Relaxed structures: amorphous Zr42Ti38Al20 oxide

A learned potential made each cell by melting and quenching, and DFT then relaxed it at 0 K.

A cell of the glass, with its volume free (Al6O63Ti13Zr14), relaxed in r2SCAN+rVV10:
96
Lattice="10.4071 0 0 0 10.4071 0 0 0 10.4071" pbc="T T T"
O 5.086 2.008 0.111
O 3.022 6.316 0.092
O 7.366 0.282 0.327
Ti 3.167 2.597 0.313
Ti 0.045 2.895 0.372
O 2.778 8.81 0.625
O 1.763 3.915 0.766
O 0.617 6.961 0.774
O 9.351 4.31 0.893
O 5.85 8.612 0.916
O 0.337 9.95 0.88
O 5.103 4.784 1.098
O 7.256 2.796 1.231
O 8.533 8.545 1.267
Ti 4.309 9.583 1.338
Ti 1.772 5.645 1.376
O 3.029 0.72 1.623
O 0.13 1.997 1.883
Ti 5.614 2.252 1.912
Ti 1.649 9.608 1.948
Ti 7.271 9.736 1.891
O 3.798 2.934 2.195
O 5.662 0.467 2.264
Ti 8.155 4.119 2.265
Zr 9.652 7.114 2.368
O 8 5.866 2.837
Ti 4.63 4.929 2.899
O 0.44 5.539 2.922
O 2.865 5.535 2.87
O 3.749 9.015 2.952
O 8.518 0.259 3.081
O 0.874 8.278 3.129
O 6.113 3.602 3.262
O 5.475 6.369 3.319
Ti 2.862 1.675 3.375
O 1.518 0.298 3.583
O 9.006 3.291 3.608
Zr 10.185 1.488 3.805
O 6.629 8.958 3.832
O 1.542 2.835 4.055
O 8.849 7.879 4.157
O 4.208 1.181 4.362
Zr 1.623 4.895 4.537
Al 8.34 9.564 4.494
Zr 6.96 6.919 4.56
Zr 4.708 9.461 4.724
O 4.096 4.168 4.833
Al 5.791 3.478 5.056
O 7.197 2.312 5.24
Zr 1.108 8.616 5.154
O 9.984 10.163 5.18
O 2.264 6.684 5.441
O 6.884 4.908 5.517
O 10.047 4.911 5.5
O 5.027 7.602 5.544
Ti 8.616 3.616 5.553
O 2.849 9.361 5.783
O 9.764 2.129 5.906
O 7.606 10.269 5.92
Al 6.386 1.178 6.471
O 1.818 4.142 6.491
Al 3.736 6.832 6.5
O 5.347 2.678 6.646
O 7.529 7.216 6.568
O 10.331 7.874 6.566
O 5.104 10.353 6.561
Al 8.938 0.721 6.683
Zr 3.602 3.498 7.098
O 2.92 1.52 7.307
O 8.466 3.956 7.352
O 4.508 5.425 7.381
Zr 0.123 4.867 7.593
Zr 7.039 5.462 7.623
Ti 3.657 9.771 7.743
Ti 8.982 7.813 7.783
O 7.506 1.375 7.855
O 3.383 7.873 7.907
O 9.937 0.204 7.991
Zr 1.186 1.37 8.212
O 1.319 6.141 8.428
O 8.885 6.115 8.415
O 2.005 9.858 8.599
O 0.443 3.258 8.707
O 7.741 8.929 8.806
O 6.394 4.123 9.097
O 6.027 6.826 9.094
O 3.551 3.66 9.194
O 10.165 8.348 9.184
O 4.832 9.693 9.169
Zr 1.723 7.812 9.395
Al 6.158 8.549 9.515
Zr 7.101 2.275 9.604
Zr 4.655 5.43 9.703
Zr 9.18 10.003 9.949
O 9.165 1.783 9.962
O 1.758 1.664 10.103

A cell of the glass, with its volume free (Al8O66Ti13Zr14), relaxed in r2SCAN+rVV10:
101
Lattice="10.4209 0 0 0 10.4209 0 0 0 10.4209" pbc="T T T"
O 10.37 7.636 0.11
O 7.934 6.088 0.177
O 5.5 10.123 0.223
O 2.963 9.771 0.343
O 10.015 4.742 0.631
Ti 4.133 0.864 0.673
O 6.235 4.693 0.75
O 0.569 10.102 0.722
Zr 1.203 6.195 0.843
O 5.289 7.421 0.814
O 8.045 0.626 0.855
O 1.47 2.902 0.86
Ti 4.471 4.518 1.006
O 4.344 2.748 1.248
Zr 9.079 9.354 1.37
O 3.041 5.638 1.454
O 8.251 3.205 1.646
Ti 6.67 6.496 1.633
O 8.224 7.609 2.018
O 2.009 7.858 2.055
O 2.925 1.051 2.207
Ti 1.833 9.857 2.216
O 5.457 0.812 2.441
Ti 9.321 4.589 2.409
Al 1.481 2.464 2.579
Zr 7.407 1.678 2.723
O 5.105 5.653 2.69
O 0.269 5.958 2.69
Ti 3.816 7.228 2.757
O 0.001 9.045 2.884
O 4.03 9.062 2.865
Al 4.345 2.231 3.044
O 0.726 0.94 3.101
O 7.787 5.374 3.106
O 7.699 9.834 3.067
Al 5.705 9.62 3.315
O 5.996 3.073 3.364
O 2.771 3.373 3.405
O 10.411 3.437 3.362
O 6.14 7.81 3.452
Al 7.871 8.108 3.695
Zr 0.769 7.499 3.894
O 2.9 6.98 4.295
O 8.508 1.733 4.427
Zr 6.147 4.874 4.435
O 1.862 9.398 4.472
O 4.081 1.932 4.737
O 9.189 7.603 4.699
Al 0.715 0.32 4.753
O 6.088 0.034 4.892
Ti 3.027 3.472 5.333
Zr 10.049 3.212 5.424
O 4.357 4.621 5.376
O 1.222 1.76 5.672
O 7.406 3.878 5.69
Al 4.879 0.885 5.815
O 9.847 10.103 5.774
O 6.732 6.272 5.895
O 1.396 4.316 5.992
O 9.528 5.164 6.016
O 0.847 7.544 5.983
O 4.835 8.108 5.981
Zr 7.862 0.626 6.111
Zr 2.93 8.387 6.093
O 3.46 0.012 6.306
Al 9.547 8.421 6.285
O 7.741 8.915 6.369
O 9.154 2.198 6.868
O 6.053 1.549 6.966
Ti 7.8 5.145 6.952
O 3.553 2.69 7.096
Ti 6.268 7.953 7.075
O 2.64 6.401 7.203
Zr 0.604 5.8 7.274
Zr 2.415 1.068 7.726
O 10.052 7.795 7.989
O 7.481 6.889 8.078
O 2.775 9.186 8.194
O 8.299 0.432 8.258
Al 9.806 1.486 8.345
O 1.032 2.546 8.345
O 6.773 4.213 8.311
O 0.594 0.149 8.386
Zr 5.226 2.834 8.369
O 5.935 9.33 8.362
O 9.27 5.17 8.516
O 4.852 6.964 8.472
Ti 3.358 5.983 8.788
O 3.795 1.415 9.293
O 1.441 5.181 9.259
Ti 8.716 7.206 9.345
O 4.145 4.405 9.504
Zr 1.201 9.011 9.525
Ti 7.133 0.216 9.664
O 6.51 2.047 9.74
O 9.378 2.582 9.682
Zr 4.489 8.595 9.7
Ti 0.627 3.491 9.862
O 2.617 7.32 9.888
Zr 7.939 4.036 10.043
O 8.11 8.841 9.987

A cell of the glass, with its volume free (Al6O65Ti13Zr15), relaxed in r2SCAN+rVV10:
99
Lattice="10.5732 0 0 0 10.5732 0 0 0 10.5732" pbc="T T T"
O 6.773 6.286 0.043
Al 7.288 2.131 0.078
O 5.555 2.091 0.274
Zr 0.99 2.201 0.268
O 2.715 3.312 0.311
Zr 0.515 5.713 0.435
O 5.552 10.027 0.425
Zr 10.039 8.932 0.569
Al 4.464 3.422 0.751
Ti 2.809 7.733 0.974
O 7.935 9.166 1.069
Ti 4.406 0.628 1.215
Ti 8.122 5.899 1.213
O 1.47 8.95 1.255
O 0.36 3.834 1.444
O 9.651 7.007 1.427
O 8.002 1.826 1.7
O 5.155 4.586 1.889
O 1.63 6.49 1.972
O 7.963 4.409 2.107
O 4.095 7.302 2.206
O 1.218 1.569 2.254
O 4.176 2.236 2.275
O 9.968 10.064 2.306
Al 5.429 6.195 2.49
O 3.454 10.194 2.476
Zr 7.902 10.506 2.711
O 7.015 6.851 2.818
O 5.89 0.057 3.009
Al 8.119 2.958 3.134
Zr 1.318 10.14 3.051
O 2.767 4.318 3.26
Zr 1.058 3.308 3.365
Zr 2.649 6.407 3.7
Zr 4.695 3.549 3.764
O 9.628 3.502 3.985
O 1.994 8.39 3.997
O 4.763 5.746 4.117
O 8.235 9.035 4.143
Ti 4.421 10.543 4.181
O 8.371 1.217 4.275
O 6.727 3.285 4.254
Ti 7.625 7.364 4.501
O 2.578 0.396 4.677
O 0.914 5.442 4.689
O 0.299 10.042 4.937
O 4.729 1.693 4.967
O 8.751 6.078 5.014
O 1.444 2.714 5.26
Ti 9.499 4.534 5.514
O 4.282 9.314 5.542
O 6.171 7.3 5.604
O 2.916 6.84 5.717
O 4.014 4.009 5.785
Zr 9.039 10.218 5.812
O 6.693 0.012 5.928
Zr 6.957 2.035 6.001
Zr 1.973 9.295 5.954
Zr 3.014 2.088 6.206
Zr 4.713 5.867 6.267
Ti 1.327 5.964 6.4
O 8.348 3.697 6.633
O 0.436 7.504 6.655
O 8.227 8.574 6.734
Zr 5.989 9.002 6.905
O 0.044 4.746 7.037
O 8.63 1.148 7.162
O 2.53 0.382 7.274
O 5.708 2.531 7.409
O 10.376 9.897 7.504
O 4.603 7.417 7.674
O 6.125 5.344 7.802
O 2.723 5.605 7.792
O 2.303 8.708 7.972
O 2.665 2.835 8.087
Ti 9.706 7.915 8.07
O 8.642 6.376 8.249
O 4.945 10.235 8.259
Al 5.939 3.757 8.605
Zr 9.374 4.132 8.654
Ti 3.147 7.322 8.716
Ti 9.528 0.469 8.774
O 6.615 8.26 8.81
Al 6.967 6.522 8.879
Ti 3.305 10.245 8.857
Ti 2.748 4.198 9.145
O 10.002 2.296 9.294
O 8.942 9.173 9.34
O 7.469 3.435 9.443
O 0.849 4.338 9.465
O 0.205 7.46 9.596
O 7.744 0.681 9.726
O 4.608 4.238 9.658
O 3.601 8.566 10.058
Ti 7.015 9.553 10.102
O 0.17 0.227 10.271
O 2.576 6.286 10.283
O 3.048 0.707 10.424
O 9.206 5.112 10.406

A cell of the glass, with its volume free (Al8O66Ti13Zr14), relaxed in r2SCAN+rVV10:
101
Lattice="10.5456 0 0 0 10.5456 0 0 0 10.5456" pbc="T T T"
O 5.743 1.187 0.209
O 4.68 5.897 0.444
O 8.9 7.879 0.527
O 3.801 3.349 0.674
Zr 10.19 9.562 0.677
O 6.542 7.427 0.821
O 1.352 2.5 0.935
O 7.326 4.949 0.921
O 4.176 8.571 0.975
O 7.157 10.042 1.275
O 3.625 0.794 1.623
Al 8.916 2.455 1.635
O 9.737 0.854 1.712
Al 6.062 5.884 1.759
Ti 7.696 8.461 2.01
Zr 5.703 0.987 2.259
O 1.233 9.886 2.27
Zr 2.771 2.577 2.386
O 7.415 2.148 2.571
O 2.166 7.388 2.59
O 9.501 8.835 2.63
Zr 3.272 9.286 2.613
O 9.602 3.357 2.997
O 2.207 4.426 3.018
O 4.924 5.291 3.023
O 7.128 6.865 3.048
Ti 0.214 0.628 3.249
O 9.895 6.008 3.302
O 5.155 9.914 3.293
O 4.697 2.535 3.353
Ti 3.166 6.03 3.623
O 1.253 2.025 3.708
Zr 0.529 7.738 3.736
O 7.388 9.259 3.958
O 4.04 7.739 4.078
O 9.055 0.896 4.324
Zr 0.463 4.305 4.289
O 7.424 4.512 4.283
Ti 8.312 6.138 4.31
Ti 8.224 2.642 4.365
O 2.805 10.174 4.481
Zr 5.323 4.034 4.681
O 1.529 6.056 4.676
O 0.224 9.823 4.66
Zr 5.673 8.544 4.922
Ti 8.821 9.686 4.941
O 9.356 7.81 4.984
O 3.795 5.379 5.313
O 6.773 2.363 5.45
O 9.614 3.071 5.619
O 7.094 7.064 5.633
O 9.674 5.522 5.827
O 1.301 8.025 5.802
Ti 1.783 10.005 5.878
O 1.515 3.644 6.073
O 4.322 2.877 6.208
O 5.523 9.951 6.29
O 1.413 1.068 6.559
O 6.045 4.707 6.65
Al 0.273 2.388 6.813
O 4.891 7.458 6.767
O 8.636 9.428 6.771
Zr 2.889 6.902 6.879
Zr 10.019 7.523 6.902
Ti 2.949 3.537 7.181
Ti 6.352 6.362 7.203
Al 9.156 4.642 7.269
O 2.887 9.197 7.262
Zr 6.069 2.618 7.477
O 9.701 1.387 7.825
O 3.331 5.169 7.937
O 0.281 9.187 7.899
Ti 4.646 9.817 7.875
O 7.878 3.653 7.99
O 8.643 6.29 7.978
O 1.053 6.672 8.017
O 4.712 1.08 8.082
O 10.436 3.703 8.088
Al 9.452 10.263 8.132
O 7.215 1.313 8.714
O 2.341 2.779 8.827
Al 8.644 2.341 8.875
O 4.92 3.418 8.979
O 6.304 6.517 9.019
O 3.486 7.592 9.006
Ti 1.846 9.299 9.142
O 5.881 9.278 9.226
O 3.359 10.247 9.522
O 8.729 10.104 9.718
Al 0.964 6.475 9.798
O 0.857 0.027 9.923
Al 6.956 0.001 10.002
Zr 3.898 1.612 9.978
Zr 0.677 3.608 10.039
Ti 3.865 4.686 9.952
O 10.092 5.489 10.204
Zr 8.077 6.223 10.195
Ti 4.924 7.738 10.164
O 2.043 5.171 10.272
O 1.048 8.11 10.423
O 9.222 2.789 10.471

A cell of the glass, with its volume free (Al6O65Ti13Zr15), relaxed in r2SCAN+rVV10:
99
Lattice="10.5175 0 0 0 10.5175 0 0 0 10.5175" pbc="T T T"
O 4.325 4.217 0.002
Zr 7.965 1.232 0.227
Zr 7.641 6.827 0.274
O 7.878 8.953 0.347
O 3.815 8.816 0.448
Zr 0.319 6.201 0.452
O 6.124 2.446 0.563
Ti 10.161 3.251 0.642
O 2.013 4.903 0.603
O 1.587 7.732 0.886
O 7.07 4.913 0.974
O 9.756 0.078 1.133
O 3.569 1.272 1.099
Zr 5.754 9.19 1.064
Ti 1.859 0.728 1.195
O 8.588 2.789 1.41
O 0.99 2.371 1.653
O 9.263 7.111 1.701
Ti 3.726 4.72 1.797
O 3.855 6.467 1.978
O 6.553 7.483 1.98
Ti 8.957 9.32 1.98
O 10.388 4.771 2.117
Ti 2.994 8.12 2.069
O 7.215 10.434 2.151
Ti 7.014 3.716 2.432
O 2.032 9.865 2.374
O 5.156 3.914 2.808
O 4.646 9.279 2.761
O 2.735 4.161 3.288
O 7.258 2.139 3.412
Zr 0.86 3.403 3.506
Ti 9.711 6.12 3.516
O 0.48 7.309 3.543
O 8.047 4.47 3.711
O 9.309 9.611 3.748
Ti 6.61 7.504 3.835
Ti 6.589 0.513 3.918
O 2.238 1.602 3.918
O 4.893 1.189 3.961
Zr 3.293 10.323 4.037
O 2.868 8.103 4.072
O 9.992 2.201 4.429
O 8.256 6.987 4.378
Zr 3.944 3.001 4.641
O 5.239 6.707 4.577
O 6.773 9.163 4.605
O 0.21 5.009 4.718
Al 1.181 8.139 4.945
Zr 8.095 2.917 5.247
O 1.57 9.902 5.23
O 5.922 3.308 5.399
O 7.611 0.869 5.452
O 1.748 3.184 5.595
Zr 8.628 9.381 5.646
Zr 0.808 1.218 5.695
O 4.349 9.606 5.668
O 3.824 4.675 5.939
Zr 3.995 7.654 5.897
O 10.194 8.055 5.935
O 2.032 6.961 6.186
O 3.721 1.573 6.359
Zr 1.548 4.961 6.464
Ti 5.635 4.664 6.634
O 9.909 0.124 6.676
O 7.671 4.454 6.781
O 9.509 2.718 6.961
O 5.381 6.622 7.064
Al 4.377 0.033 7.279
O 10.26 5.31 7.363
O 8.217 8.407 7.573
O 6.091 10.189 7.586
O 1.421 1.441 7.681
Al 2.975 2.316 7.819
Zr 10.117 7.322 7.849
O 3.586 8.994 7.911
Ti 8.958 3.966 8.046
O 5.293 3.862 8.17
O 2.431 3.974 8.225
O 0.63 8.924 8.488
Zr 0.042 0.355 8.696
Ti 7.166 9.456 8.731
O 4.039 1.296 8.801
Al 5.354 6.775 8.776
O 8.48 0.227 9.012
O 1.303 6.54 9.069
O 7.706 3.04 9.235
O 6.712 5.726 9.236
O 3.734 6.554 9.296
Zr 2.434 8.35 9.437
Al 2.897 5.028 9.59
O 9.291 6.969 9.671
O 6.08 8.066 9.678
O 10.037 1.937 9.924
Ti 6.233 3.997 9.882
O 9.936 4.546 9.9
O 1.643 10.471 10.098
O 6.074 0.186 10.214
Al 4.781 1.434 10.384

A cell of the glass, with its volume free (Al8O66Ti13Zr14), relaxed in r2SCAN+rVV10:
101
Lattice="10.539 0 0 0 10.539 0 0 0 10.539" pbc="T T T"
Zr 0.667 5.613 0.069
Al 8.108 4.719 0.232
Al 5.557 5.791 0.174
Zr 3.258 7.735 0.554
Zr 9.592 9.453 0.635
O 5.422 9.257 0.702
O 8.713 3.056 0.881
O 1.171 3.773 1.125
O 5.657 1.817 1.159
Al 2.739 2.983 1.34
O 9.562 5.46 1.343
Ti 4.437 0.109 1.383
O 6.665 4.979 1.415
O 4.286 6.27 1.455
O 1.709 6.68 1.568
O 3.057 9.428 1.723
O 2.863 1.304 1.751
O 7.903 10.218 1.78
O 0.466 10.204 1.88
O 9.371 7.952 2.362
Zr 10.056 3.467 2.5
O 3.652 3.811 2.535
Zr 6.985 1.558 2.675
Ti 1.76 0.321 2.866
O 9.015 1.743 2.971
Al 9.775 6.285 2.987
O 5.337 0.167 3.122
Zr 2.762 5.645 3.058
Ti 6.61 5.241 3.263
Zr 7.983 9.002 3.346
O 8.556 4.864 3.399
O 0.629 5.088 3.41
O 0.988 1.968 3.539
O 6.238 3.274 3.531
O 6.862 7.235 3.468
O 4.928 5.555 4.053
O 2.467 7.243 4.216
O 2.721 10.096 4.34
O 7.565 0.525 4.412
Ti 4.473 3.566 4.361
O 9.725 9.831 4.52
Al 4.489 0.017 4.714
Ti 9.478 1.169 4.748
O 9.701 3.214 4.742
O 3.865 1.828 4.811
O 2.779 4.378 4.779
O 9.51 6.677 4.785
O 7.096 5.319 5.28
O 4.676 8.742 5.336
Zr 1.255 3.217 5.409
Ti 8.969 4.86 5.412
Ti 2.705 8.469 5.397
O 7.459 8.875 5.392
Zr 6.262 7.176 5.536
O 5.61 0.665 6.082
O 0.468 1.383 6.133
O 5.218 3.575 6.09
Zr 9.567 8.268 6.079
O 1.029 8.752 6.242
Ti 7.284 0.032 6.298
O 8.504 1.368 6.45
O 0.137 4.554 6.49
Al 4.313 1.965 6.629
O 2.736 3.01 6.993
O 7.828 7.185 7.034
O 3.041 7.541 7.078
O 3.385 0.434 7.229
O 8.276 4.394 7.177
O 5.374 6.315 7.246
O 8.925 9.695 7.462
O 10.252 7.041 7.632
Zr 6.227 4.399 7.68
Zr 10.238 0.763 7.954
Al 9.89 4.217 8.07
Ti 4.583 7.801 8.131
O 5.864 9.166 8.053
O 5.142 2.428 8.158
Zr 1.375 7.966 8.26
O 9.578 2.567 8.612
O 1.022 9.886 8.71
Ti 2.448 3.249 8.772
Ti 2.85 0.181 8.855
O 1.073 4.362 8.914
Zr 8.551 7.205 8.912
O 1.62 1.666 8.999
O 3.225 8.888 9.238
O 5.121 4.566 9.462
O 9.406 5.237 9.462
O 6.982 0.982 9.566
O 7.214 3.434 9.563
O 2.151 6.638 9.629
Ti 6.342 9.832 9.729
O 4.85 7.15 9.764
Al 8.447 2.052 9.92
Ti 5.427 2.571 9.93
O 7.191 6.113 9.906
O 4.337 0.627 9.958
O 9.504 0.564 10.046
O 7.859 8.837 9.976
O 10.307 7.789 10.114
O 3.498 3.08 10.318
